Relaxed structures from a DFT study of these cases:
- a single Ir adatom on W(110)
- a 2-atom Ir cluster on W(110)
- a 3-atom Ir cluster on W(110)
- a 4-atom Ir cluster on W(110)
- a 5-atom Ir cluster on W(110)
- a 6-atom Ir cluster on W(110)

They can include metastable forms and reference structures, such as a clean host or a free molecule. Learned potentials proposed many of the starting structures, and made any amorphous part.

A slab (IrW96), relaxed in r2SCAN+rVV10 with the first 48 atoms held:
97
Lattice="10.9521 -7.7443 0 7.3014 10.3257 0 0 0 25.2" pbc="T T F"
W 7.301 -5.163 2
W 10.039 -5.163 2
W 3.651 -2.581 2
W 6.389 -2.581 2
W 9.127 -2.581 2
W 11.865 -2.581 2
W 0 0 2
W 2.738 0 2
W 5.476 0 2
W 8.214 0 2
W 10.952 0 2
W 13.69 0 2
W 1.825 2.581 2
W 4.563 2.581 2
W 7.301 2.581 2
W 10.039 2.581 2
W 12.778 2.581 2
W 15.516 2.581 2
W 3.651 5.163 2
W 6.389 5.163 2
W 9.127 5.163 2
W 11.865 5.163 2
W 5.476 7.744 2
W 8.214 7.744 2
W 9.127 -6.454 4.236
W 5.476 -3.872 4.236
W 8.214 -3.872 4.236
W 10.952 -3.872 4.236
W 1.825 -1.291 4.236
W 4.563 -1.291 4.236
W 7.301 -1.291 4.236
W 10.039 -1.291 4.236
W 12.778 -1.291 4.236
W 0.913 1.291 4.236
W 3.651 1.291 4.236
W 6.389 1.291 4.236
W 9.127 1.291 4.236
W 11.865 1.291 4.236
W 14.603 1.291 4.236
W 2.738 3.872 4.236
W 5.476 3.872 4.236
W 8.214 3.872 4.236
W 10.952 3.872 4.236
W 13.69 3.872 4.236
W 4.563 6.454 4.236
W 7.301 6.454 4.236
W 10.039 6.454 4.236
W 6.389 9.035 4.236
W 10.055 -5.141 6.448
W 13.674 -0.022 6.448
W 10.946 -7.738 6.489
W 7.309 -5.166 6.489
W 6.386 -2.587 6.482
W 9.124 -2.575 6.478
W 11.865 -2.581 6.478
W 2.734 -0.004 6.482
W 5.474 -0.003 6.479
W 8.208 0.004 6.479
W 10.945 0 6.477
W 16.421 0.004 6.489
W 1.833 2.581 6.478
W 4.569 2.577 6.479
W 7.304 2.585 6.479
W 10.044 2.585 6.482
W 12.783 2.576 6.489
W 15.515 2.581 6.494
W 3.653 5.156 6.478
W 6.391 5.168 6.482
W 9.128 5.165 6.487
W 11.872 5.157 6.486
W 8.206 7.75 6.486
W 10.95 7.742 6.488
W 8.227 -3.852 8.634
W 10.96 -3.861 8.628
W 4.56 -1.296 8.644
W 7.286 -1.283 8.641
W 10.035 -1.288 8.641
W 12.77 -1.301 8.629
W 0.927 1.31 8.634
W 3.663 1.279 8.641
W 6.389 1.291 8.646
W 9.114 1.303 8.641
W 11.85 1.272 8.634
W 2.742 3.869 8.641
W 5.492 3.864 8.641
W 8.218 3.877 8.644
W 10.973 3.867 8.644
W 4.55 6.434 8.634
W 12.789 6.436 8.645
W 7.29 6.472 8.645
W 10.04 6.454 8.646
W 9.106 9.04 8.645
W 9.176 -6.385 8.68
W 14.554 1.221 8.68
W 17.317 1.308 8.709
W 13.714 3.855 8.71
Ir 15.511 2.584 10.46

A slab (IrW96), relaxed in RPBE with the first 48 atoms held:
97
Lattice="11.0765 -7.8323 0 7.3843 10.443 0 0 0 25.4863" pbc="T T F"
W 7.384 -5.222 2.023
W 10.153 -5.222 2.023
W 3.692 -2.61 2.023
W 6.462 -2.61 2.023
W 9.231 -2.61 2.023
W 12 -2.61 2.023
W 0 0 2.023
W 2.769 0 2.023
W 5.538 0 2.023
W 8.307 0 2.023
W 11.076 0 2.023
W 13.846 0 2.023
W 1.846 2.61 2.023
W 4.615 2.61 2.023
W 7.384 2.61 2.023
W 10.153 2.61 2.023
W 12.923 2.61 2.023
W 15.692 2.61 2.023
W 3.693 5.222 2.023
W 6.462 5.222 2.023
W 9.231 5.222 2.023
W 12 5.222 2.023
W 5.538 7.832 2.023
W 8.307 7.832 2.023
W 9.231 -6.527 4.284
W 5.538 -3.916 4.284
W 8.307 -3.916 4.284
W 11.076 -3.916 4.284
W 1.846 -1.306 4.284
W 4.615 -1.306 4.284
W 7.384 -1.306 4.284
W 10.153 -1.306 4.284
W 12.923 -1.306 4.284
W 0.923 1.306 4.284
W 3.692 1.306 4.284
W 6.462 1.306 4.284
W 9.231 1.306 4.284
W 12 1.306 4.284
W 14.769 1.306 4.284
W 2.769 3.916 4.284
W 5.538 3.916 4.284
W 8.307 3.916 4.284
W 11.076 3.916 4.284
W 13.846 3.916 4.284
W 4.615 6.527 4.284
W 7.384 6.527 4.284
W 10.153 6.527 4.284
W 6.462 9.138 4.284
W 10.17 -5.199 6.52
W 11.069 0 6.55
W 13.83 -0.023 6.52
W 11.07 -7.826 6.563
W 7.393 -5.226 6.563
W 6.459 -2.616 6.555
W 9.228 -2.604 6.55
W 11.999 -2.611 6.55
W 2.764 -0.004 6.555
W 5.536 -0.003 6.551
W 8.302 0.004 6.551
W 16.606 0.004 6.563
W 1.853 2.611 6.55
W 4.621 2.607 6.552
W 7.387 2.614 6.552
W 10.158 2.615 6.555
W 12.929 2.604 6.563
W 15.692 2.611 6.57
W 3.695 5.215 6.55
W 6.463 5.227 6.554
W 9.232 5.224 6.561
W 12.008 5.215 6.559
W 8.298 7.839 6.559
W 11.075 7.83 6.561
W 8.322 -3.896 8.725
W 11.085 -3.904 8.718
W 4.612 -1.31 8.736
W 7.369 -1.297 8.732
W 10.149 -1.302 8.732
W 12.914 -1.318 8.718
W 0.937 1.326 8.725
W 3.705 1.294 8.732
W 6.461 1.305 8.736
W 9.217 1.317 8.732
W 11.985 1.285 8.725
W 2.774 3.913 8.732
W 5.553 3.908 8.732
W 8.31 3.92 8.736
W 11.097 3.911 8.735
W 4.601 6.507 8.725
W 7.373 6.544 8.735
W 10.153 6.527 8.737
W 12.934 6.51 8.735
W 9.21 9.143 8.735
W 9.279 -6.458 8.776
W 14.72 1.236 8.777
W 17.516 1.321 8.802
W 13.867 3.901 8.803
Ir 15.689 2.613 10.586

A slab (IrW96), relaxed in PBEsol with the first 48 atoms held:
97
Lattice="10.9275 -7.7269 0 7.285 10.3025 0 0 0 25.1433" pbc="T T F"
W 7.285 -5.151 1.995
W 10.017 -5.151 1.995
W 3.643 -2.575 1.995
W 6.375 -2.575 1.995
W 9.106 -2.575 1.995
W 11.838 -2.575 1.995
W 0 0 1.995
W 2.732 0 1.995
W 5.464 0 1.995
W 8.195 0 1.995
W 10.927 0 1.995
W 13.659 0 1.995
W 1.821 2.575 1.995
W 4.553 2.575 1.995
W 7.285 2.575 1.995
W 10.017 2.575 1.995
W 12.749 2.575 1.995
W 15.481 2.575 1.995
W 3.643 5.151 1.995
W 6.375 5.151 1.995
W 9.106 5.151 1.995
W 11.838 5.151 1.995
W 5.464 7.727 1.995
W 8.195 7.727 1.995
W 9.106 -6.439 4.227
W 5.464 -3.863 4.227
W 8.195 -3.863 4.227
W 10.927 -3.863 4.227
W 1.821 -1.288 4.227
W 4.553 -1.288 4.227
W 7.285 -1.288 4.227
W 10.017 -1.288 4.227
W 12.749 -1.288 4.227
W 0.911 1.288 4.227
W 3.643 1.288 4.227
W 6.375 1.288 4.227
W 9.106 1.288 4.227
W 11.838 1.288 4.227
W 14.57 1.288 4.227
W 2.732 3.863 4.227
W 5.464 3.863 4.227
W 8.195 3.863 4.227
W 10.927 3.863 4.227
W 13.659 3.863 4.227
W 4.553 6.439 4.227
W 7.285 6.44 4.227
W 10.017 6.44 4.227
W 6.375 9.015 4.227
W 10.032 -5.129 6.428
W 13.644 -0.022 6.429
W 10.922 -7.721 6.471
W 7.292 -5.154 6.471
W 6.372 -2.581 6.463
W 9.104 -2.569 6.458
W 11.838 -2.576 6.459
W 2.727 -0.004 6.463
W 5.461 -0.003 6.459
W 8.19 0.004 6.459
W 10.92 0 6.458
W 16.384 0.003 6.471
W 1.829 2.575 6.458
W 4.558 2.572 6.459
W 7.287 2.579 6.459
W 10.022 2.58 6.463
W 12.754 2.57 6.471
W 15.481 2.576 6.479
W 3.645 5.144 6.458
W 11.847 5.145 6.467
W 6.377 5.157 6.463
W 9.108 5.154 6.469
W 8.187 7.733 6.467
W 10.926 7.724 6.469
W 10.937 -3.85 8.601
W 8.209 -3.842 8.609
W 4.55 -1.292 8.618
W 7.271 -1.279 8.613
W 10.011 -1.284 8.614
W 12.739 -1.301 8.601
W 0.927 1.308 8.609
W 3.656 1.277 8.613
W 6.374 1.288 8.617
W 9.093 1.298 8.613
W 11.822 1.268 8.609
W 2.738 3.859 8.615
W 5.478 3.855 8.613
W 8.198 3.867 8.618
W 10.947 3.859 8.618
W 4.54 6.417 8.609
W 10.017 6.439 8.618
W 12.759 6.422 8.618
W 7.274 6.456 8.618
W 9.086 9.019 8.618
W 9.16 -6.363 8.651
W 14.516 1.212 8.651
W 17.275 1.307 8.683
W 13.685 3.845 8.683
Ir 15.478 2.577 10.421

A slab (Ir2W96), relaxed in r2SCAN+rVV10 with the first 48 atoms held:
98
Lattice="10.9521 -7.7443 0 7.3014 10.3257 0 0 0 25.2" pbc="T T F"
W 7.301 -5.163 2
W 10.039 -5.163 2
W 3.651 -2.581 2
W 6.389 -2.581 2
W 9.127 -2.581 2
W 11.865 -2.581 2
W 0 0 2
W 2.738 0 2
W 5.476 0 2
W 8.214 0 2
W 10.952 0 2
W 13.69 0 2
W 1.825 2.581 2
W 4.563 2.581 2
W 7.301 2.581 2
W 10.039 2.581 2
W 12.778 2.581 2
W 15.516 2.581 2
W 3.651 5.163 2
W 6.389 5.163 2
W 9.127 5.163 2
W 11.865 5.163 2
W 5.476 7.744 2
W 8.214 7.744 2
W 9.127 -6.454 4.236
W 5.476 -3.872 4.236
W 8.214 -3.872 4.236
W 10.952 -3.872 4.236
W 1.825 -1.291 4.236
W 4.563 -1.291 4.236
W 7.301 -1.291 4.236
W 10.039 -1.291 4.236
W 12.778 -1.291 4.236
W 0.913 1.291 4.236
W 3.651 1.291 4.236
W 6.389 1.291 4.236
W 9.127 1.291 4.236
W 11.865 1.291 4.236
W 14.603 1.291 4.236
W 2.738 3.872 4.236
W 5.476 3.872 4.236
W 8.214 3.872 4.236
W 10.952 3.872 4.236
W 13.69 3.872 4.236
W 4.563 6.454 4.236
W 7.301 6.454 4.236
W 10.039 6.454 4.236
W 6.389 9.035 4.236
W 6.375 5.137 6.447
W 10.047 -5.173 6.497
W 12.785 -5.14 6.453
W 3.648 -2.571 6.486
W 6.387 -2.586 6.486
W 9.125 -2.588 6.481
W 11.857 -2.571 6.478
W 14.593 -2.581 6.474
W 0.002 -0.003 6.503
W 2.744 0.027 6.459
W 5.481 -0.002 6.48
W 8.218 -0.005 6.478
W 10.948 0.007 6.478
W 13.683 0.002 6.478
W 4.569 2.581 6.475
W 7.309 2.572 6.478
W 10.043 2.591 6.481
W 12.78 2.587 6.486
W 15.523 2.571 6.491
W 9.118 5.172 6.493
W 11.858 5.171 6.494
W 14.612 5.154 6.492
W 5.466 7.717 6.454
W 8.213 7.743 6.5
W 5.466 -3.866 8.649
W 8.224 -3.891 8.644
W 13.686 -3.86 8.628
W 10.952 -3.846 8.645
W 4.569 -1.275 8.634
W 7.31 -1.302 8.643
W 10.025 -1.28 8.644
W 12.762 -1.278 8.643
W 15.491 -1.312 8.618
W 3.667 1.314 8.616
W 6.404 1.282 8.642
W 9.136 1.286 8.644
W 11.856 1.304 8.64
W 14.599 1.272 8.637
W 5.472 3.862 8.621
W 8.216 3.854 8.637
W 10.952 3.891 8.647
W 13.711 3.87 8.646
W 11.906 -6.37 8.699
W 1.864 -1.21 8.699
W 16.461 3.842 8.722
W 7.248 6.385 8.681
W 10.036 6.506 8.744
W 6.338 8.953 8.695
Ir 0.155 -0.107 10.47
Ir 8.367 7.544 10.503

A slab (Ir2W96), relaxed in r2SCAN+rVV10 with the first 48 atoms held:
98
Lattice="10.9521 -7.7443 0 7.3014 10.3257 0 0 0 25.2" pbc="T T F"
W 7.301 -5.163 2
W 10.039 -5.163 2
W 3.651 -2.581 2
W 6.389 -2.581 2
W 9.127 -2.581 2
W 11.865 -2.581 2
W 0 0 2
W 2.738 0 2
W 5.476 0 2
W 8.214 0 2
W 10.952 0 2
W 13.69 0 2
W 1.825 2.581 2
W 4.563 2.581 2
W 7.301 2.581 2
W 10.039 2.581 2
W 12.778 2.581 2
W 15.516 2.581 2
W 3.651 5.163 2
W 6.389 5.163 2
W 9.127 5.163 2
W 11.865 5.163 2
W 5.476 7.744 2
W 8.214 7.744 2
W 9.127 -6.454 4.236
W 5.476 -3.872 4.236
W 8.214 -3.872 4.236
W 10.952 -3.872 4.236
W 1.825 -1.291 4.236
W 4.563 -1.291 4.236
W 7.301 -1.291 4.236
W 10.039 -1.291 4.236
W 12.778 -1.291 4.236
W 0.913 1.291 4.236
W 3.651 1.291 4.236
W 6.389 1.291 4.236
W 9.127 1.291 4.236
W 11.865 1.291 4.236
W 14.603 1.291 4.236
W 2.738 3.872 4.236
W 5.476 3.872 4.236
W 8.214 3.872 4.236
W 10.952 3.872 4.236
W 13.69 3.872 4.236
W 4.563 6.454 4.236
W 7.301 6.454 4.236
W 10.039 6.454 4.236
W 6.389 9.035 4.236
W 11.887 -2.562 6.445
W 12.755 2.562 6.445
W 7.303 -5.165 6.502
W 10.038 -5.161 6.502
W 12.765 -5.159 6.496
W 3.664 -2.587 6.496
W 6.402 -2.585 6.491
W 9.15 -2.565 6.455
W 2.725 0.006 6.496
W 5.471 -0.006 6.487
W 8.209 0.005 6.478
W 10.948 0.007 6.473
W 13.694 -0.007 6.473
W 4.556 2.575 6.481
W 7.294 2.583 6.477
W 10.025 2.586 6.477
W 15.492 2.565 6.455
W 18.24 2.585 6.491
W 3.665 5.159 6.477
W 6.396 5.161 6.477
W 9.134 5.169 6.481
W 11.877 5.159 6.495
W 5.481 7.74 6.478
W 8.219 7.75 6.487
W 1.814 -1.272 8.648
W 4.575 -1.309 8.648
W 7.318 -1.283 8.637
W 10.056 -1.258 8.616
W 12.793 -1.284 8.623
W 3.628 1.288 8.645
W 6.372 1.292 8.64
W 9.108 1.301 8.642
W 11.849 1.284 8.623
W 14.586 1.258 8.616
W 17.324 1.283 8.637
W 2.766 3.88 8.642
W 5.488 3.863 8.644
W 8.202 3.881 8.644
W 10.925 3.865 8.641
W 4.582 6.443 8.642
W 7.319 6.453 8.64
W 10.062 6.457 8.645
W 11.798 -6.439 8.74
W 5.543 -3.886 8.741
W 8.3 -3.804 8.699
W 11.028 -3.785 8.681
W 13.615 3.785 8.68
W 16.342 3.804 8.699
Ir 10.074 -5.114 10.473
Ir 14.555 5.12 10.475

A slab (Ir2W96, net moment 1.5 μB), relaxed in r2SCAN+rVV10 with the first 48 atoms held:
98
Lattice="10.9521 -7.7443 0 7.3014 10.3257 0 0 0 25.2" pbc="T T F"
W 7.301 -5.163 2
W 10.039 -5.163 2
W 3.651 -2.581 2
W 6.389 -2.581 2
W 9.127 -2.581 2
W 11.865 -2.581 2
W 0 0 2
W 2.738 0 2
W 5.476 0 2
W 8.214 0 2
W 10.952 0 2
W 13.69 0 2
W 1.825 2.581 2
W 4.563 2.581 2
W 7.301 2.581 2
W 10.039 2.581 2
W 12.778 2.581 2
W 15.516 2.581 2
W 3.651 5.163 2
W 6.389 5.163 2
W 9.127 5.163 2
W 11.865 5.163 2
W 5.476 7.744 2
W 8.214 7.744 2
W 9.127 -6.454 4.236
W 5.476 -3.872 4.236
W 8.214 -3.872 4.236
W 10.952 -3.872 4.236
W 1.825 -1.291 4.236
W 4.563 -1.291 4.236
W 7.301 -1.291 4.236
W 10.039 -1.291 4.236
W 12.778 -1.291 4.236
W 0.913 1.291 4.236
W 3.651 1.291 4.236
W 6.389 1.291 4.236
W 9.127 1.291 4.236
W 11.865 1.291 4.236
W 14.603 1.291 4.236
W 2.738 3.872 4.236
W 5.476 3.872 4.236
W 8.214 3.872 4.236
W 10.952 3.872 4.236
W 13.69 3.872 4.236
W 4.563 6.454 4.236
W 7.301 6.454 4.236
W 10.039 6.454 4.236
W 6.389 9.035 4.236
W 8.231 0.025 6.449
W 11.847 5.138 6.449
W 10.032 -5.158 6.486
W 6.388 -2.581 6.489
W 9.122 -2.575 6.488
W 11.862 -2.587 6.48
W 0.001 0.001 6.487
W 2.746 -0.005 6.486
W 5.484 -0.003 6.488
W 10.961 -0.001 6.478
W 13.696 -0.004 6.479
W 1.825 2.58 6.487
W 4.56 2.577 6.48
W 7.297 2.589 6.478
W 10.039 2.581 6.481
W 12.782 2.574 6.478
W 15.52 2.585 6.48
W 3.648 5.159 6.479
W 6.383 5.167 6.479
W 9.118 5.164 6.478
W 14.595 5.165 6.488
W 5.479 7.748 6.479
W 8.217 7.749 6.48
W 10.957 7.738 6.488
W 9.121 -6.439 8.644
W 10.936 -3.872 8.644
W 1.841 -1.291 8.644
W 10.061 -1.276 8.632
W 12.79 -1.3 8.639
W 0.913 1.291 8.643
W 3.657 1.276 8.644
W 6.395 1.315 8.633
W 9.136 1.304 8.624
W 11.872 1.285 8.639
W 14.616 1.282 8.639
W 13.684 3.847 8.632
W 2.733 3.866 8.646
W 5.463 3.881 8.639
W 8.206 3.878 8.64
W 10.942 3.859 8.623
W 10.018 6.44 8.633
W 4.563 6.454 8.641
W 7.289 6.463 8.639
W 6.393 9.042 8.646
W 8.184 -3.851 8.721
W 4.595 -1.313 8.72
W 7.346 -1.228 8.669
W 12.733 6.391 8.669
Ir 6.404 -2.592 10.484
Ir 6.489 -2.649 12.791

A slab (Ir2W96), relaxed in RPBE with the first 48 atoms held:
98
Lattice="11.0765 -7.8323 0 7.3843 10.443 0 0 0 25.4863" pbc="T T F"
W 7.384 -5.222 2.023
W 10.153 -5.222 2.023
W 3.692 -2.61 2.023
W 6.462 -2.61 2.023
W 9.231 -2.61 2.023
W 12 -2.61 2.023
W 0 0 2.023
W 2.769 0 2.023
W 5.538 0 2.023
W 8.307 0 2.023
W 11.076 0 2.023
W 13.846 0 2.023
W 1.846 2.61 2.023
W 4.615 2.61 2.023
W 7.384 2.61 2.023
W 10.153 2.61 2.023
W 12.923 2.61 2.023
W 15.692 2.61 2.023
W 3.693 5.222 2.023
W 6.462 5.222 2.023
W 9.231 5.222 2.023
W 12 5.222 2.023
W 5.538 7.832 2.023
W 8.307 7.832 2.023
W 9.231 -6.527 4.284
W 5.538 -3.916 4.284
W 8.307 -3.916 4.284
W 11.076 -3.916 4.284
W 1.846 -1.306 4.284
W 4.615 -1.306 4.284
W 7.384 -1.306 4.284
W 10.153 -1.306 4.284
W 12.923 -1.306 4.284
W 0.923 1.306 4.284
W 3.692 1.306 4.284
W 6.462 1.306 4.284
W 9.231 1.306 4.284
W 12 1.306 4.284
W 14.769 1.306 4.284
W 2.769 3.916 4.284
W 5.538 3.916 4.284
W 8.307 3.916 4.284
W 11.076 3.916 4.284
W 13.846 3.916 4.284
W 4.615 6.527 4.284
W 7.384 6.527 4.284
W 10.153 6.527 4.284
W 6.462 9.138 4.284
W 12.931 -5.197 6.521
W 11.992 -2.6 6.55
W 14.759 -2.61 6.545
W 2.773 0.028 6.532
W 8.311 -0.005 6.55
W 11.073 0.007 6.549
W 4.621 2.61 6.547
W 7.392 2.601 6.55
W 6.447 5.196 6.517
W 5.529 7.803 6.525
W 10.162 -5.232 6.571
W 3.687 -2.599 6.561
W 6.459 -2.616 6.559
W 9.227 -2.618 6.553
W 0.004 -0.002 6.583
W 5.542 -0.003 6.552
W 13.839 0.003 6.55
W 10.157 2.621 6.553
W 12.926 2.617 6.559
W 15.702 2.6 6.566
W 9.221 5.233 6.568
W 11.992 5.231 6.566
W 14.779 5.211 6.565
W 8.306 7.831 6.581
W 5.528 -3.91 8.738
W 8.319 -3.933 8.735
W 11.079 -3.886 8.734
W 13.842 -3.901 8.717
W 4.619 -1.288 8.725
W 7.394 -1.315 8.734
W 10.14 -1.294 8.734
W 12.907 -1.292 8.734
W 15.667 -1.33 8.708
W 3.709 1.331 8.706
W 6.477 1.296 8.732
W 9.24 1.299 8.735
W 11.99 1.316 8.73
W 14.764 1.285 8.728
W 5.535 3.904 8.711
W 8.307 3.893 8.727
W 11.074 3.932 8.737
W 13.867 3.914 8.736
W 12.044 -6.436 8.794
W 1.88 -1.221 8.807
W 16.647 3.889 8.815
W 7.328 6.456 8.781
W 10.153 6.575 8.837
W 6.407 9.051 8.795
Ir 0.138 -0.089 10.588
Ir 8.482 7.608 10.626

A slab (Ir2W96), relaxed in PBEsol with the first 48 atoms held:
98
Lattice="10.9275 -7.7269 0 7.285 10.3025 0 0 0 25.1433" pbc="T T F"
W 7.285 -5.151 1.995
W 10.017 -5.151 1.995
W 3.643 -2.575 1.995
W 6.375 -2.575 1.995
W 9.106 -2.575 1.995
W 11.838 -2.575 1.995
W 0 0 1.995
W 2.732 0 1.995
W 5.464 0 1.995
W 8.195 0 1.995
W 10.927 0 1.995
W 13.659 0 1.995
W 1.821 2.575 1.995
W 4.553 2.575 1.995
W 7.285 2.575 1.995
W 10.017 2.575 1.995
W 12.749 2.575 1.995
W 15.481 2.575 1.995
W 3.643 5.151 1.995
W 6.375 5.151 1.995
W 9.106 5.151 1.995
W 11.838 5.151 1.995
W 5.464 7.727 1.995
W 8.195 7.727 1.995
W 9.106 -6.439 4.227
W 5.464 -3.863 4.227
W 8.195 -3.863 4.227
W 10.927 -3.863 4.227
W 1.821 -1.288 4.227
W 4.553 -1.288 4.227
W 7.285 -1.288 4.227
W 10.017 -1.288 4.227
W 12.749 -1.288 4.227
W 0.911 1.288 4.227
W 3.643 1.288 4.227
W 6.375 1.288 4.227
W 9.106 1.288 4.227
W 11.838 1.288 4.227
W 14.57 1.288 4.227
W 2.732 3.863 4.227
W 5.464 3.863 4.227
W 8.195 3.863 4.227
W 10.927 3.863 4.227
W 13.659 3.863 4.227
W 4.553 6.439 4.227
W 7.285 6.44 4.227
W 10.017 6.44 4.227
W 6.375 9.015 4.227
W 12.76 -5.123 6.426
W 2.739 0.029 6.435
W 6.363 5.123 6.425
W 5.456 7.698 6.435
W 10.024 -5.161 6.477
W 3.633 -2.564 6.474
W 6.37 -2.583 6.469
W 9.102 -2.585 6.461
W 11.829 -2.563 6.457
W 14.561 -2.575 6.453
W 0.004 0.001 6.488
W 5.469 -0.004 6.459
W 8.199 -0.007 6.457
W 10.924 0.007 6.457
W 13.654 0.004 6.459
W 4.561 2.575 6.453
W 7.294 2.563 6.457
W 10.021 2.585 6.461
W 12.753 2.583 6.469
W 15.49 2.564 6.473
W 14.58 5.14 6.477
W 9.098 5.161 6.477
W 11.828 5.162 6.478
W 8.192 7.726 6.488
W 8.201 -3.886 8.618
W 10.925 -3.828 8.616
W 13.661 -3.843 8.598
W 4.556 -1.27 8.612
W 7.291 -1.3 8.614
W 10.003 -1.279 8.615
W 12.732 -1.274 8.616
W 15.451 -1.316 8.59
W 3.67 1.316 8.59
W 6.391 1.274 8.615
W 9.118 1.279 8.615
W 11.831 1.3 8.613
W 14.566 1.27 8.612
W 5.461 3.842 8.597
W 8.197 3.827 8.616
W 10.921 3.885 8.619
W 13.68 3.86 8.621
W 12.726 6.443 8.621
W 11.9 -6.321 8.653
W 1.859 -1.169 8.673
W 16.432 3.803 8.714
W 7.223 6.32 8.653
W 9.974 6.499 8.713
W 6.336 8.895 8.672
Ir 0.037 0.048 10.432
Ir 8.151 7.684 10.431

A slab (Ir2W96, net moment 1.4 μB), relaxed in RPBE with the first 48 atoms held:
98
Lattice="11.0765 -7.8323 0 7.3843 10.443 0 0 0 25.4863" pbc="T T F"
W 7.384 -5.222 2.023
W 10.153 -5.222 2.023
W 3.692 -2.61 2.023
W 6.462 -2.61 2.023
W 9.231 -2.61 2.023
W 12 -2.61 2.023
W 0 0 2.023
W 2.769 0 2.023
W 5.538 0 2.023
W 8.307 0 2.023
W 11.076 0 2.023
W 13.846 0 2.023
W 1.846 2.61 2.023
W 4.615 2.61 2.023
W 7.384 2.61 2.023
W 10.153 2.61 2.023
W 12.923 2.61 2.023
W 15.692 2.61 2.023
W 3.693 5.222 2.023
W 6.462 5.222 2.023
W 9.231 5.222 2.023
W 12 5.222 2.023
W 5.538 7.832 2.023
W 8.307 7.832 2.023
W 9.231 -6.527 4.284
W 5.538 -3.916 4.284
W 8.307 -3.916 4.284
W 11.076 -3.916 4.284
W 1.846 -1.306 4.284
W 4.615 -1.306 4.284
W 7.384 -1.306 4.284
W 10.153 -1.306 4.284
W 12.923 -1.306 4.284
W 0.923 1.306 4.284
W 3.692 1.306 4.284
W 6.462 1.306 4.284
W 9.231 1.306 4.284
W 12 1.306 4.284
W 14.769 1.306 4.284
W 2.769 3.916 4.284
W 5.538 3.916 4.284
W 8.307 3.916 4.284
W 11.076 3.916 4.284
W 13.846 3.916 4.284
W 4.615 6.527 4.284
W 7.384 6.527 4.284
W 10.153 6.527 4.284
W 6.462 9.138 4.284
W 8.324 0.024 6.522
W 11.982 5.198 6.522
W 10.145 -5.215 6.56
W 6.462 -2.611 6.566
W 9.224 -2.604 6.563
W 11.997 -2.616 6.554
W 0.001 0.001 6.559
W 2.778 -0.006 6.56
W 5.547 -0.003 6.563
W 11.085 -0.002 6.551
W 13.851 -0.004 6.551
W 1.845 2.609 6.559
W 4.612 2.606 6.554
W 7.38 2.618 6.551
W 10.153 2.611 6.553
W 12.927 2.604 6.551
W 15.695 2.615 6.554
W 3.69 5.218 6.551
W 6.456 5.225 6.551
W 9.222 5.223 6.55
W 14.76 5.225 6.563
W 5.541 7.836 6.551
W 8.31 7.837 6.554
W 11.082 7.825 6.563
W 9.224 -6.513 8.735
W 11.061 -3.915 8.735
W 1.862 -1.306 8.735
W 10.174 -1.288 8.723
W 12.936 -1.313 8.73
W 0.923 1.306 8.733
W 3.698 1.29 8.735
W 6.47 1.33 8.723
W 9.24 1.319 8.715
W 12.007 1.3 8.731
W 14.781 1.295 8.73
W 2.766 3.911 8.736
W 5.526 3.926 8.73
W 8.3 3.921 8.73
W 11.067 3.903 8.715
W 13.836 3.891 8.722
W 4.615 6.527 8.732
W 7.371 6.535 8.73
W 10.133 6.511 8.723
W 6.465 9.143 8.736
W 8.279 -3.896 8.814
W 4.646 -1.327 8.811
W 7.422 -1.25 8.773
W 12.883 6.473 8.773
Ir 6.479 -2.623 10.623
Ir 6.536 -2.657 12.966

A slab (Ir2W96, net moment 1.2 μB), relaxed in PBEsol with the first 48 atoms held:
98
Lattice="10.9275 -7.7269 0 7.285 10.3025 0 0 0 25.1433" pbc="T T F"
W 7.285 -5.151 1.995
W 10.017 -5.151 1.995
W 3.643 -2.575 1.995
W 6.375 -2.575 1.995
W 9.106 -2.575 1.995
W 11.838 -2.575 1.995
W 0 0 1.995
W 2.732 0 1.995
W 5.464 0 1.995
W 8.195 0 1.995
W 10.927 0 1.995
W 13.659 0 1.995
W 1.821 2.575 1.995
W 4.553 2.575 1.995
W 7.285 2.575 1.995
W 10.017 2.575 1.995
W 12.749 2.575 1.995
W 15.481 2.575 1.995
W 3.643 5.151 1.995
W 6.375 5.151 1.995
W 9.106 5.151 1.995
W 11.838 5.151 1.995
W 5.464 7.727 1.995
W 8.195 7.727 1.995
W 9.106 -6.439 4.227
W 5.464 -3.863 4.227
W 8.195 -3.863 4.227
W 10.927 -3.863 4.227
W 1.821 -1.288 4.227
W 4.553 -1.288 4.227
W 7.285 -1.288 4.227
W 10.017 -1.288 4.227
W 12.749 -1.288 4.227
W 0.911 1.288 4.227
W 3.643 1.288 4.227
W 6.375 1.288 4.227
W 9.106 1.288 4.227
W 11.838 1.288 4.227
W 14.57 1.288 4.227
W 2.732 3.863 4.227
W 5.464 3.863 4.227
W 8.195 3.863 4.227
W 10.927 3.863 4.227
W 13.659 3.863 4.227
W 4.553 6.439 4.227
W 7.285 6.44 4.227
W 10.017 6.44 4.227
W 6.375 9.015 4.227
W 8.212 0.024 6.43
W 11.821 5.128 6.43
W 10.009 -5.145 6.467
W 6.374 -2.576 6.473
W 9.102 -2.57 6.47
W 11.836 -2.58 6.461
W 0.001 0.002 6.467
W 2.74 -0.006 6.468
W 5.47 -0.002 6.47
W 10.936 -0.002 6.459
W 13.665 -0.004 6.459
W 1.82 2.574 6.467
W 4.549 2.572 6.461
W 7.281 2.583 6.459
W 10.017 2.576 6.461
W 12.753 2.569 6.459
W 15.484 2.58 6.461
W 3.64 5.148 6.459
W 6.369 5.155 6.458
W 9.098 5.153 6.459
W 14.563 5.153 6.47
W 5.466 7.731 6.459
W 8.198 7.732 6.462
W 10.931 7.721 6.47
W 9.101 -6.425 8.618
W 10.912 -3.863 8.618
W 1.837 -1.288 8.618
W 10.04 -1.273 8.607
W 12.762 -1.296 8.611
W 7.33 -1.223 8.639
W 0.911 1.288 8.615
W 3.648 1.273 8.618
W 6.38 1.314 8.607
W 9.116 1.302 8.598
W 11.845 1.283 8.613
W 14.582 1.278 8.611
W 10.917 3.849 8.598
W 13.653 3.837 8.607
W 2.728 3.858 8.618
W 5.452 3.873 8.611
W 8.188 3.869 8.613
W 4.553 6.439 8.613
W 7.272 6.447 8.611
W 9.994 6.425 8.607
W 12.702 6.375 8.64
W 6.378 9.02 8.618
W 8.164 -3.841 8.696
W 4.587 -1.311 8.694
Ir 6.39 -2.587 10.46
Ir 6.457 -2.632 12.736
